Relaxed structures from a DFT study of MoO2Cl2 adsorbed on bare Pd(111)

They can include metastable forms and reference structures, such as a clean host or a free molecule. Learned potentials proposed many of the starting structures, and made any amorphous part.

A slab (Cl2MoO2Pd64), relaxed in r2SCAN+rVV10 with the first 32 atoms held:
69
Lattice="11.0037 0 0 -5.5019 9.5295 0 0 0 28" pbc="T T F"
Pd 0 1.589 5
Pd 2.751 1.589 5
Pd 5.503 1.589 5
Pd 8.254 1.589 5
Pd -1.375 3.971 5
Pd 1.375 3.971 5
Pd 4.127 3.971 5
Pd 6.878 3.971 5
Pd -2.751 6.354 5
Pd 0 6.354 5
Pd 2.751 6.354 5
Pd 5.503 6.354 5
Pd -4.127 8.736 5
Pd -1.375 8.736 5
Pd 1.375 8.736 5
Pd 4.127 8.736 5
Pd 1.375 0.794 7.246
Pd 4.127 0.794 7.246
Pd 6.878 0.794 7.246
Pd 9.629 0.794 7.246
Pd 0 3.177 7.246
Pd 2.751 3.177 7.246
Pd 5.503 3.177 7.246
Pd 8.254 3.177 7.246
Pd -1.375 5.559 7.246
Pd 1.375 5.559 7.246
Pd 4.127 5.559 7.246
Pd 6.878 5.559 7.246
Pd -2.751 7.942 7.246
Pd 0 7.942 7.246
Pd 2.751 7.942 7.246
Pd 5.503 7.942 7.246
Pd 5.511 0.004 9.477
Pd 10.994 0.003 9.498
Pd -1.369 2.388 9.47
Pd 1.377 2.387 9.47
Pd 4.13 2.389 9.476
Pd 6.885 2.387 9.469
Pd -2.744 4.765 9.47
Pd 0.011 4.789 9.509
Pd 2.761 4.764 9.481
Pd 5.507 4.768 9.476
Pd -4.122 7.149 9.479
Pd -1.367 7.149 9.482
Pd 1.386 7.148 9.483
Pd 4.152 7.158 9.506
Pd -2.73 9.525 9.497
Pd 2.747 9.521 9.514
Pd 0.023 1.625 11.739
Pd 2.747 1.623 11.734
Pd 5.513 1.624 11.722
Pd 8.272 1.632 11.729
Pd -1.366 3.959 11.729
Pd 6.895 3.964 11.73
Pd -2.741 6.346 11.719
Pd 2.757 6.339 11.723
Pd -4.128 8.761 11.728
Pd -1.437 8.79 11.742
Pd 1.424 8.786 11.742
Pd 1.401 3.954 11.751
Pd 4.134 3.966 11.752
Pd 0.013 6.29 11.768
Pd 5.541 6.327 11.775
Pd 4.166 8.805 11.812
Cl -0.045 7.97 13.526
Mo 3.868 6.783 13.886
O 3.782 8.507 14.023
Cl 6.013 6.075 14.394
O 2.78 6.014 14.921

A slab (Cl2MoO2Pd64), relaxed in r2SCAN+rVV10 with the first 32 atoms held:
69
Lattice="11.0037 0 0 -5.5019 9.5295 0 0 0 28" pbc="T T F"
Pd 0 1.589 5
Pd 2.751 1.589 5
Pd 5.503 1.589 5
Pd 8.254 1.589 5
Pd -1.375 3.971 5
Pd 1.375 3.971 5
Pd 4.127 3.971 5
Pd 6.878 3.971 5
Pd -2.751 6.354 5
Pd 0 6.354 5
Pd 2.751 6.354 5
Pd 5.503 6.354 5
Pd -4.127 8.736 5
Pd -1.375 8.736 5
Pd 1.375 8.736 5
Pd 4.127 8.736 5
Pd 1.375 0.794 7.246
Pd 4.127 0.794 7.246
Pd 6.878 0.794 7.246
Pd 9.629 0.794 7.246
Pd 0 3.177 7.246
Pd 2.751 3.177 7.246
Pd 5.503 3.177 7.246
Pd 8.254 3.177 7.246
Pd -1.375 5.559 7.246
Pd 1.375 5.559 7.246
Pd 4.127 5.559 7.246
Pd 6.878 5.559 7.246
Pd -2.751 7.942 7.246
Pd 0 7.942 7.246
Pd 2.751 7.942 7.246
Pd 5.503 7.942 7.246
Pd 0.012 0.025 9.51
Pd 2.761 0.001 9.482
Pd 5.507 0.004 9.477
Pd 8.26 0.001 9.47
Pd -1.367 2.384 9.482
Pd 1.387 2.384 9.483
Pd 4.152 2.393 9.507
Pd 6.882 2.385 9.479
Pd -2.73 4.76 9.496
Pd 0.009 4.769 9.477
Pd 2.746 4.757 9.513
Pd 5.493 4.769 9.496
Pd -4.124 7.153 9.47
Pd -1.372 7.154 9.475
Pd 1.383 7.152 9.469
Pd 4.132 7.154 9.47
Pd 2.757 1.574 11.726
Pd 8.263 1.581 11.719
Pd -1.436 4.026 11.741
Pd 1.424 4.022 11.742
Pd 6.875 3.998 11.728
Pd -2.754 6.388 11.734
Pd 0.011 6.389 11.722
Pd 2.77 6.398 11.728
Pd 5.525 6.39 11.739
Pd 1.394 8.729 11.73
Pd 4.136 8.725 11.729
Pd 0.013 1.527 11.769
Pd 5.541 1.563 11.777
Pd 4.166 4.043 11.807
Pd -4.101 8.719 11.751
Pd -1.367 8.731 11.751
Cl -0.046 3.206 13.526
Mo 3.869 2.042 13.885
O 3.788 3.766 14.02
Cl 6.015 1.332 14.392
O 2.78 1.28 14.924

A slab (Cl2MoO2Pd64), relaxed in r2SCAN+rVV10 with the first 32 atoms held:
69
Lattice="11.0037 0 0 -5.5019 9.5295 0 0 0 28" pbc="T T F"
Pd 0 1.589 5
Pd 2.751 1.589 5
Pd 5.503 1.589 5
Pd 8.254 1.589 5
Pd -1.375 3.971 5
Pd 1.375 3.971 5
Pd 4.127 3.971 5
Pd 6.878 3.971 5
Pd -2.751 6.354 5
Pd 0 6.354 5
Pd 2.751 6.354 5
Pd 5.503 6.354 5
Pd -4.127 8.736 5
Pd -1.375 8.736 5
Pd 1.375 8.736 5
Pd 4.127 8.736 5
Pd 1.375 0.794 7.246
Pd 4.127 0.794 7.246
Pd 6.878 0.794 7.246
Pd 9.629 0.794 7.246
Pd 0 3.177 7.246
Pd 2.751 3.177 7.246
Pd 5.503 3.177 7.246
Pd 8.254 3.177 7.246
Pd -1.375 5.559 7.246
Pd 1.375 5.559 7.246
Pd 4.127 5.559 7.246
Pd 6.878 5.559 7.246
Pd -2.751 7.942 7.246
Pd 0 7.942 7.246
Pd 2.751 7.942 7.246
Pd 5.503 7.942 7.246
Pd 0.006 0.001 9.472
Pd 2.76 0.001 9.479
Pd 5.512 0 9.476
Pd 8.261 0.001 9.471
Pd -1.364 2.379 9.472
Pd 1.407 2.376 9.509
Pd 4.137 2.388 9.484
Pd 6.872 2.378 9.511
Pd 8.255 4.748 9.498
Pd 0.008 4.759 9.473
Pd 2.756 4.769 9.484
Pd 5.528 4.776 9.506
Pd -4.119 7.145 9.476
Pd 1.386 7.143 9.476
Pd 4.133 7.145 9.479
Pd -1.366 7.159 9.494
Pd 0.002 1.591 11.737
Pd 5.575 1.596 11.74
Pd 8.308 1.569 11.736
Pd -1.324 3.958 11.743
Pd 4.123 3.98 11.724
Pd -2.719 6.325 11.72
Pd 0.036 6.321 11.738
Pd -1.353 8.643 11.739
Pd -4.12 8.736 11.716
Pd 1.416 8.713 11.728
Pd 4.13 8.747 11.731
Pd 2.709 1.621 11.757
Pd 1.378 3.989 11.76
Pd 6.97 3.954 11.808
Pd 2.756 6.352 11.757
Pd 5.507 6.39 11.773
Cl 4.125 0.726 13.518
Mo 5.082 4.708 13.879
O 6.523 3.756 14.013
Cl 5.577 6.919 14.364
O 3.869 4.17 14.921

A slab (Cl2MoO2Pd64), relaxed in r2SCAN+rVV10 with the first 32 atoms held:
69
Lattice="11.0037 0 0 -5.5019 9.5295 0 0 0 28" pbc="T T F"
Pd 0 1.589 5
Pd 2.751 1.589 5
Pd 5.503 1.589 5
Pd 8.254 1.589 5
Pd -1.375 3.971 5
Pd 1.375 3.971 5
Pd 4.127 3.971 5
Pd 6.878 3.971 5
Pd -2.751 6.354 5
Pd 0 6.354 5
Pd 2.751 6.354 5
Pd 5.503 6.354 5
Pd -4.127 8.736 5
Pd -1.375 8.736 5
Pd 1.375 8.736 5
Pd 4.127 8.736 5
Pd 1.375 0.794 7.246
Pd 4.127 0.794 7.246
Pd 6.878 0.794 7.246
Pd 9.629 0.794 7.246
Pd 0 3.177 7.246
Pd 2.751 3.177 7.246
Pd 5.503 3.177 7.246
Pd 8.254 3.177 7.246
Pd -1.375 5.559 7.246
Pd 1.375 5.559 7.246
Pd 4.127 5.559 7.246
Pd 6.878 5.559 7.246
Pd -2.751 7.942 7.246
Pd 0 7.942 7.246
Pd 2.751 7.942 7.246
Pd 5.503 7.942 7.246
Pd 2.753 0.017 9.499
Pd 5.502 0.002 9.475
Pd 8.254 0 9.469
Pd -1.377 2.39 9.482
Pd 1.378 2.381 9.473
Pd 4.124 2.384 9.485
Pd 6.876 2.382 9.474
Pd -2.745 4.759 9.496
Pd -0.001 4.766 9.514
Pd 2.754 4.764 9.473
Pd 5.489 4.755 9.499
Pd -4.12 7.144 9.468
Pd -1.367 7.146 9.496
Pd 1.368 7.145 9.481
Pd 4.13 7.148 9.468
Pd -5.5 9.526 9.468
Pd -0.009 1.552 11.711
Pd 5.509 1.584 11.728
Pd 8.241 1.566 11.727
Pd 1.37 3.974 11.704
Pd 6.876 3.97 11.737
Pd -2.766 6.362 11.736
Pd 2.778 6.38 11.711
Pd 5.517 6.366 11.732
Pd -4.13 8.716 11.732
Pd -1.375 8.738 11.737
Pd 4.132 8.732 11.726
Pd 1.39 8.757 11.727
Pd 2.75 1.54 11.77
Pd -1.429 3.942 11.792
Pd 4.168 3.996 11.769
Pd -0.001 6.415 11.792
Cl 2.707 3.202 13.793
O -1.121 3.813 13.948
O 0.265 6.21 13.948
Mo 0.459 4.499 14.058
Cl 0.982 4.196 16.262

A slab (Cl2MoO2Pd64), relaxed in r2SCAN+rVV10 with the first 32 atoms held:
69
Lattice="11.0037 0 0 -5.5019 9.5295 0 0 0 28" pbc="T T F"
Pd 0 1.589 5
Pd 2.751 1.589 5
Pd 5.503 1.589 5
Pd 8.254 1.589 5
Pd -1.375 3.971 5
Pd 1.375 3.971 5
Pd 4.127 3.971 5
Pd 6.878 3.971 5
Pd -2.751 6.354 5
Pd 0 6.354 5
Pd 2.751 6.354 5
Pd 5.503 6.354 5
Pd -4.127 8.736 5
Pd -1.375 8.736 5
Pd 1.375 8.736 5
Pd 4.127 8.736 5
Pd 1.375 0.794 7.246
Pd 4.127 0.794 7.246
Pd 6.878 0.794 7.246
Pd 9.629 0.794 7.246
Pd 0 3.177 7.246
Pd 2.751 3.177 7.246
Pd 5.503 3.177 7.246
Pd 8.254 3.177 7.246
Pd -1.375 5.559 7.246
Pd 1.375 5.559 7.246
Pd 4.127 5.559 7.246
Pd 6.878 5.559 7.246
Pd -2.751 7.942 7.246
Pd 0 7.942 7.246
Pd 2.751 7.942 7.246
Pd 5.503 7.942 7.246
Pd 0.016 0.007 9.498
Pd 1.377 2.39 9.511
Pd 4.13 2.376 9.471
Pd 6.883 2.378 9.479
Pd 9.631 2.355 9.506
Pd 0.001 4.754 9.484
Pd 2.756 4.757 9.476
Pd 5.511 4.759 9.476
Pd 8.252 4.76 9.484
Pd -4.117 7.144 9.473
Pd -1.354 7.124 9.509
Pd 1.38 7.14 9.478
Pd 4.121 7.134 9.494
Pd -2.742 9.522 9.472
Pd 0.002 9.525 9.472
Pd 2.757 9.525 9.476
Pd 2.795 1.55 11.735
Pd 5.493 1.581 11.731
Pd 1.405 3.904 11.74
Pd 4.166 3.947 11.728
Pd -1.385 3.971 11.724
Pd 5.547 6.338 11.738
Pd 2.841 6.381 11.739
Pd -4.09 8.698 11.743
Pd -1.377 8.733 11.737
Pd 1.378 8.731 11.716
Pd 4.166 8.723 11.721
Pd 0.06 1.516 11.808
Pd 8.223 1.567 11.775
Pd 6.88 3.968 11.756
Pd -2.766 6.342 11.76
Pd -0.05 6.373 11.757
Cl 1.433 5.594 13.519
Mo -1.533 2.777 13.881
O 0.009 2.001 14.014
Cl 7.799 1.247 14.365
O -1.667 4.096 14.924

A slab (Cl2MoO2Pd64), relaxed in r2SCAN+rVV10 with the first 32 atoms held:
69
Lattice="11.0037 0 0 -5.5019 9.5295 0 0 0 28" pbc="T T F"
Pd 0 1.589 5
Pd 2.751 1.589 5
Pd 5.503 1.589 5
Pd 8.254 1.589 5
Pd -1.375 3.971 5
Pd 1.375 3.971 5
Pd 4.127 3.971 5
Pd 6.878 3.971 5
Pd -2.751 6.354 5
Pd 0 6.354 5
Pd 2.751 6.354 5
Pd 5.503 6.354 5
Pd -4.127 8.736 5
Pd -1.375 8.736 5
Pd 1.375 8.736 5
Pd 4.127 8.736 5
Pd 1.375 0.794 7.246
Pd 4.127 0.794 7.246
Pd 6.878 0.794 7.246
Pd 9.629 0.794 7.246
Pd 0 3.177 7.246
Pd 2.751 3.177 7.246
Pd 5.503 3.177 7.246
Pd 8.254 3.177 7.246
Pd -1.375 5.559 7.246
Pd 1.375 5.559 7.246
Pd 4.127 5.559 7.246
Pd 6.878 5.559 7.246
Pd -2.751 7.942 7.246
Pd 0 7.942 7.246
Pd 2.751 7.942 7.246
Pd 5.503 7.942 7.246
Pd -1.372 2.379 9.483
Pd 1.386 2.386 9.492
Pd 4.131 2.373 9.47
Pd 6.876 2.374 9.473
Pd 0.003 4.74 9.509
Pd 2.749 4.77 9.513
Pd 5.502 4.756 9.47
Pd 8.257 4.754 9.483
Pd -4.121 7.139 9.473
Pd -1.378 7.14 9.478
Pd 1.377 7.134 9.482
Pd 4.129 7.137 9.475
Pd -2.744 9.524 9.473
Pd 0.02 9.505 9.509
Pd 2.753 9.519 9.477
Pd 5.494 9.513 9.493
Pd 2.779 1.549 11.742
Pd 0.036 1.565 11.72
Pd 5.488 1.582 11.738
Pd 8.24 1.568 11.716
Pd 4.161 3.927 11.737
Pd 6.857 3.953 11.73
Pd -2.759 6.345 11.743
Pd 2.775 6.281 11.743
Pd 5.535 6.324 11.727
Pd -0.018 6.372 11.726
Pd -4.085 8.716 11.736
Pd 4.212 8.756 11.737
Pd -1.428 3.916 11.777
Pd 1.42 3.904 11.809
Pd -1.396 8.72 11.76
Pd 1.324 8.754 11.758
Cl 2.818 7.964 13.523
Mo -0.105 5.08 13.841
O -1.422 3.97 14.002
O 1.372 4.226 14.074
Cl -0.373 6.835 15.245

A slab (Cl2MoO2Pd64), relaxed in r2SCAN+rVV10 with the first 32 atoms held:
69
Lattice="11.0037 0 0 -5.5019 9.5295 0 0 0 28" pbc="T T F"
Pd 0 1.589 5
Pd 2.751 1.589 5
Pd 5.503 1.589 5
Pd 8.254 1.589 5
Pd -1.375 3.971 5
Pd 1.375 3.971 5
Pd 4.127 3.971 5
Pd 6.878 3.971 5
Pd -2.751 6.354 5
Pd 0 6.354 5
Pd 2.751 6.354 5
Pd 5.503 6.354 5
Pd -4.127 8.736 5
Pd -1.375 8.736 5
Pd 1.375 8.736 5
Pd 4.127 8.736 5
Pd 1.375 0.794 7.246
Pd 4.127 0.794 7.246
Pd 6.878 0.794 7.246
Pd 9.629 0.794 7.246
Pd 0 3.177 7.246
Pd 2.751 3.177 7.246
Pd 5.503 3.177 7.246
Pd 8.254 3.177 7.246
Pd -1.375 5.559 7.246
Pd 1.375 5.559 7.246
Pd 4.127 5.559 7.246
Pd 6.878 5.559 7.246
Pd -2.751 7.942 7.246
Pd 0 7.942 7.246
Pd 2.751 7.942 7.246
Pd 5.503 7.942 7.246
Pd 0.014 0.001 9.5
Pd 8.266 0.006 9.5
Pd -1.358 2.368 9.518
Pd 1.376 2.378 9.52
Pd 4.13 2.364 9.469
Pd 6.884 2.374 9.472
Pd -2.743 4.749 9.494
Pd 2.755 4.744 9.469
Pd 5.515 4.747 9.479
Pd 0.001 4.75 9.485
Pd -4.118 7.134 9.473
Pd -1.367 7.129 9.483
Pd 1.381 7.133 9.47
Pd 4.135 7.136 9.464
Pd -2.745 9.515 9.476
Pd 0.008 9.513 9.469
Pd 2.79 1.531 11.736
Pd 5.495 1.546 11.716
Pd 8.246 1.53 11.747
Pd 1.401 3.928 11.746
Pd 4.152 3.933 11.722
Pd 0 6.34 11.739
Pd 2.787 6.327 11.71
Pd 5.523 6.312 11.734
Pd -4.094 8.669 11.742
Pd -1.357 8.7 11.735
Pd 1.383 8.68 11.722
Pd 4.144 8.659 11.731
Pd 0.047 1.473 11.82
Pd -1.388 3.998 11.8
Pd 6.879 3.955 11.755
Pd -2.751 6.341 11.751
Cl 7.913 2.25 13.992
Cl 1.141 4.604 14.021
O -0.015 1.65 14.051
Mo -0.822 3.181 14.114
O -1.19 3.755 15.661

A slab (Cl2MoO2Pd64), relaxed in r2SCAN+rVV10 with the first 32 atoms held:
69
Lattice="11.0037 0 0 -5.5019 9.5295 0 0 0 28" pbc="T T F"
Pd 0 1.589 5
Pd 2.751 1.589 5
Pd 5.503 1.589 5
Pd 8.254 1.589 5
Pd -1.375 3.971 5
Pd 1.375 3.971 5
Pd 4.127 3.971 5
Pd 6.878 3.971 5
Pd -2.751 6.354 5
Pd 0 6.354 5
Pd 2.751 6.354 5
Pd 5.503 6.354 5
Pd -4.127 8.736 5
Pd -1.375 8.736 5
Pd 1.375 8.736 5
Pd 4.127 8.736 5
Pd 1.375 0.794 7.246
Pd 4.127 0.794 7.246
Pd 6.878 0.794 7.246
Pd 9.629 0.794 7.246
Pd 0 3.177 7.246
Pd 2.751 3.177 7.246
Pd 5.503 3.177 7.246
Pd 8.254 3.177 7.246
Pd -1.375 5.559 7.246
Pd 1.375 5.559 7.246
Pd 4.127 5.559 7.246
Pd 6.878 5.559 7.246
Pd -2.751 7.942 7.246
Pd 0 7.942 7.246
Pd 2.751 7.942 7.246
Pd 5.503 7.942 7.246
Pd -1.364 2.375 9.474
Pd 1.383 2.377 9.472
Pd 4.133 2.375 9.471
Pd 6.888 2.375 9.467
Pd -2.744 4.775 9.485
Pd 0.005 4.76 9.472
Pd 2.758 4.76 9.469
Pd 5.511 4.761 9.471
Pd -1.374 7.145 9.502
Pd 1.381 7.144 9.471
Pd 4.134 7.142 9.472
Pd -4.109 7.154 9.521
Pd -5.479 9.515 9.491
Pd -2.748 9.51 9.521
Pd -0.007 9.517 9.486
Pd 2.761 9.523 9.473
Pd 0.003 1.606 11.731
Pd 2.776 1.615 11.726
Pd 5.536 1.599 11.726
Pd 8.269 1.576 11.735
Pd -1.35 3.94 11.726
Pd 6.883 3.931 11.726
Pd 1.396 3.966 11.727
Pd 4.139 3.961 11.728
Pd 0.036 6.329 11.721
Pd 2.762 6.333 11.727
Pd 5.488 6.313 11.726
Pd 1.412 8.726 11.726
Pd 4.109 8.72 11.73
Pd -2.739 6.273 11.787
Pd -4.145 8.74 11.828
Pd -1.304 8.76 11.788
O -2.675 6.254 13.927
O -1.251 8.689 13.928
Mo -2.809 7.966 14.145
Cl -4.91 9.199 14.056
Cl -3.027 8.089 16.42

A slab (Cl2MoO2Pd64), relaxed in r2SCAN+rVV10 with the first 32 atoms held:
69
Lattice="11.0037 0 0 -5.5019 9.5295 0 0 0 28" pbc="T T F"
Pd 0 1.589 5
Pd 2.751 1.589 5
Pd 5.503 1.589 5
Pd 8.254 1.589 5
Pd -1.375 3.971 5
Pd 1.375 3.971 5
Pd 4.127 3.971 5
Pd 6.878 3.971 5
Pd -2.751 6.354 5
Pd 0 6.354 5
Pd 2.751 6.354 5
Pd 5.503 6.354 5
Pd -4.127 8.736 5
Pd -1.375 8.736 5
Pd 1.375 8.736 5
Pd 4.127 8.736 5
Pd 1.375 0.794 7.246
Pd 4.127 0.794 7.246
Pd 6.878 0.794 7.246
Pd 9.629 0.794 7.246
Pd 0 3.177 7.246
Pd 2.751 3.177 7.246
Pd 5.503 3.177 7.246
Pd 8.254 3.177 7.246
Pd -1.375 5.559 7.246
Pd 1.375 5.559 7.246
Pd 4.127 5.559 7.246
Pd 6.878 5.559 7.246
Pd -2.751 7.942 7.246
Pd 0 7.942 7.246
Pd 2.751 7.942 7.246
Pd 5.503 7.942 7.246
Pd 8.251 0.005 9.513
Pd 1.381 2.374 9.473
Pd 4.124 2.376 9.478
Pd 6.879 2.369 9.482
Pd 9.631 2.372 9.476
Pd -0.008 4.749 9.492
Pd 5.521 4.74 9.509
Pd 2.758 4.76 9.473
Pd 8.255 4.754 9.477
Pd -1.373 7.144 9.483
Pd 4.131 7.138 9.47
Pd 6.876 7.138 9.473
Pd 1.386 7.151 9.492
Pd -2.747 9.519 9.483
Pd 0.003 9.505 9.509
Pd 5.502 9.52 9.471
Pd 8.277 1.516 11.744
Pd 0.033 1.559 11.727
Pd 2.743 1.58 11.742
Pd 5.483 1.608 11.725
Pd -1.29 3.992 11.736
Pd 1.416 3.951 11.736
Pd -2.764 6.333 11.717
Pd 0.036 6.33 11.72
Pd 2.778 6.313 11.742
Pd 5.488 6.346 11.738
Pd -4.147 8.717 11.73
Pd 4.161 8.692 11.738
Pd 4.106 3.955 11.759
Pd 6.826 3.99 11.758
Pd -1.428 8.681 11.777
Pd 1.421 8.668 11.809
Cl 8.32 3.2 13.522
Mo 5.4 0.316 13.841
O -1.425 8.744 14.004
O 1.37 8.981 14.069
Cl 5.15 2.073 15.246

A slab (Cl2MoO2Pd64), relaxed in rev-vdW-DF2 with the first 32 atoms held:
69
Lattice="11.0752 0 0 -5.5376 9.5914 0 0 0 28.182" pbc="T T F"
Pd 0 1.599 5.033
Pd 2.769 1.599 5.033
Pd 5.539 1.599 5.033
Pd 8.308 1.599 5.033
Pd -1.384 3.997 5.033
Pd 1.384 3.997 5.033
Pd 4.154 3.997 5.033
Pd 6.923 3.997 5.033
Pd -2.769 6.395 5.033
Pd 0 6.395 5.033
Pd 2.769 6.395 5.033
Pd 5.539 6.395 5.033
Pd -4.154 8.793 5.033
Pd -1.384 8.793 5.033
Pd 1.384 8.793 5.033
Pd 4.154 8.793 5.033
Pd 1.384 0.799 7.293
Pd 4.154 0.799 7.293
Pd 6.923 0.799 7.293
Pd 9.692 0.799 7.293
Pd 0 3.198 7.293
Pd 2.769 3.198 7.293
Pd 5.539 3.198 7.293
Pd 8.308 3.198 7.293
Pd -1.384 5.595 7.293
Pd 1.384 5.595 7.293
Pd 4.154 5.595 7.293
Pd 6.923 5.595 7.293
Pd -2.769 7.994 7.293
Pd 0 7.994 7.293
Pd 2.769 7.994 7.293
Pd 5.539 7.994 7.293
Pd 5.532 0.002 9.544
Pd 8.308 0.002 9.547
Pd 4.151 2.384 9.543
Pd 6.922 2.397 9.541
Pd 0.01 4.794 9.544
Pd 2.768 4.786 9.525
Pd 5.548 4.788 9.547
Pd -4.151 7.191 9.533
Pd -1.386 7.187 9.538
Pd 1.383 7.191 9.532
Pd 4.156 7.189 9.525
Pd -2.772 9.588 9.534
Pd 0.004 0.008 9.555
Pd 1.37 2.399 9.567
Pd 9.691 2.379 9.564
Pd 8.305 4.789 9.556
Pd 2.756 1.575 11.801
Pd 5.496 1.559 11.831
Pd 8.305 1.566 11.838
Pd -1.377 4.015 11.804
Pd 4.146 3.999 11.78
Pd -2.767 6.4 11.813
Pd -0.005 6.402 11.825
Pd 2.782 6.394 11.792
Pd 5.542 6.39 11.804
Pd 1.376 8.748 11.791
Pd 4.146 8.746 11.801
Pd -4.147 8.761 11.805
Pd -1.395 8.765 11.803
Pd -0.005 1.52 11.88
Pd 1.406 4.025 11.858
Pd 6.941 4.024 11.856
Cl 6.827 2.376 13.689
Mo -0.252 3.53 13.987
O -0.361 1.8 14.129
Cl 1.905 4.207 14.497
O -1.346 4.318 15.02

A slab (Cl2MoO2Pd64), relaxed in vdW-DF2 with the first 32 atoms held:
69
Lattice="11.5682 0 0 -5.7841 10.0183 0 0 0 29.4364" pbc="T T F"
Pd 0 1.671 5.257
Pd 2.892 1.671 5.257
Pd 5.785 1.671 5.257
Pd 8.677 1.671 5.257
Pd -1.446 4.175 5.257
Pd 1.445 4.175 5.257
Pd 4.339 4.175 5.257
Pd 7.231 4.175 5.257
Pd -2.892 6.68 5.257
Pd 0 6.68 5.257
Pd 2.892 6.68 5.257
Pd 5.785 6.68 5.257
Pd -4.339 9.184 5.257
Pd -1.446 9.184 5.257
Pd 1.445 9.184 5.257
Pd 4.339 9.184 5.257
Pd 1.445 0.835 7.618
Pd 4.339 0.835 7.618
Pd 7.231 0.835 7.618
Pd 10.123 0.835 7.618
Pd 0 3.34 7.618
Pd 2.892 3.34 7.618
Pd 5.785 3.34 7.618
Pd 8.677 3.34 7.618
Pd -1.446 5.844 7.618
Pd 1.445 5.844 7.618
Pd 4.339 5.844 7.618
Pd 7.231 5.844 7.618
Pd -2.892 8.349 7.618
Pd 0 8.349 7.618
Pd 2.892 8.349 7.618
Pd 5.785 8.349 7.618
Pd 4.337 2.497 9.948
Pd 1.445 7.507 9.948
Pd 4.343 7.511 9.946
Pd 0.002 10.008 9.95
Pd 8.683 0.018 9.988
Pd -1.439 2.499 10.001
Pd 1.445 2.514 9.991
Pd 7.235 2.502 9.955
Pd -2.87 4.992 9.993
Pd -0.011 4.992 9.979
Pd 2.884 4.997 9.958
Pd 5.795 5 9.955
Pd -4.328 7.502 9.958
Pd -1.444 7.501 9.959
Pd -5.777 10.016 9.955
Pd -2.893 10.013 9.955
Pd 2.911 1.626 12.327
Pd 5.757 1.643 12.297
Pd 4.355 4.159 12.31
Pd 7.224 4.182 12.326
Pd -2.89 6.661 12.346
Pd -0.021 6.671 12.313
Pd 2.925 6.68 12.294
Pd 5.802 6.659 12.326
Pd -4.323 9.149 12.33
Pd 1.442 9.139 12.312
Pd 4.358 9.141 12.322
Pd -1.443 9.157 12.322
Pd 0.031 1.598 12.35
Pd 8.657 1.629 12.361
Pd 1.466 4.152 12.355
Pd -1.433 4.144 12.52
Cl 8.366 2.322 14.767
Cl 1.097 4.728 14.779
Mo -0.964 3.373 15.057
O -0.151 1.898 15.434
O -1.46 4.237 16.459

A slab (Cl2MoO2Pd64), relaxed in rev-vdW-DF2 with the first 32 atoms held:
69
Lattice="11.0752 0 0 -5.5376 9.5914 0 0 0 28.182" pbc="T T F"
Pd 0 1.599 5.033
Pd 2.769 1.599 5.033
Pd 5.539 1.599 5.033
Pd 8.308 1.599 5.033
Pd -1.384 3.997 5.033
Pd 1.384 3.997 5.033
Pd 4.154 3.997 5.033
Pd 6.923 3.997 5.033
Pd -2.769 6.395 5.033
Pd 0 6.395 5.033
Pd 2.769 6.395 5.033
Pd 5.539 6.395 5.033
Pd -4.154 8.793 5.033
Pd -1.384 8.793 5.033
Pd 1.384 8.793 5.033
Pd 4.154 8.793 5.033
Pd 1.384 0.799 7.293
Pd 4.154 0.799 7.293
Pd 6.923 0.799 7.293
Pd 9.692 0.799 7.293
Pd 0 3.198 7.293
Pd 2.769 3.198 7.293
Pd 5.539 3.198 7.293
Pd 8.308 3.198 7.293
Pd -1.384 5.595 7.293
Pd 1.384 5.595 7.293
Pd 4.154 5.595 7.293
Pd 6.923 5.595 7.293
Pd -2.769 7.994 7.293
Pd 0 7.994 7.293
Pd 2.769 7.994 7.293
Pd 5.539 7.994 7.293
Pd 8.308 -0.001 9.535
Pd 4.152 2.395 9.53
Pd 6.925 2.397 9.539
Pd -0.003 4.788 9.544
Pd 2.77 4.791 9.536
Pd 5.543 4.792 9.536
Pd 8.303 4.793 9.543
Pd -4.149 7.193 9.533
Pd 1.385 7.188 9.538
Pd -2.765 9.587 9.532
Pd -0.002 9.589 9.531
Pd 0.01 0.01 9.556
Pd 1.381 2.408 9.571
Pd 9.691 2.374 9.566
Pd -1.368 7.175 9.567
Pd 4.143 7.183 9.553
Pd 2.803 1.568 11.805
Pd 5.522 1.595 11.801
Pd 8.27 1.582 11.848
Pd 1.405 3.939 11.813
Pd -1.4 3.997 11.801
Pd 4.185 3.978 11.798
Pd 6.919 3.999 11.825
Pd -2.788 6.389 11.827
Pd -0.052 6.418 11.829
Pd 2.846 6.426 11.815
Pd 5.573 6.386 11.809
Pd -4.127 8.763 11.813
Pd -1.393 8.794 11.807
Pd 1.38 8.795 11.783
Pd 4.182 8.785 11.79
Pd 0.047 1.538 11.883
Cl 1.436 5.629 13.604
Mo -1.554 2.776 13.979
O -0.003 2.002 14.13
Cl 7.841 1.254 14.471
O -1.693 4.112 15.018
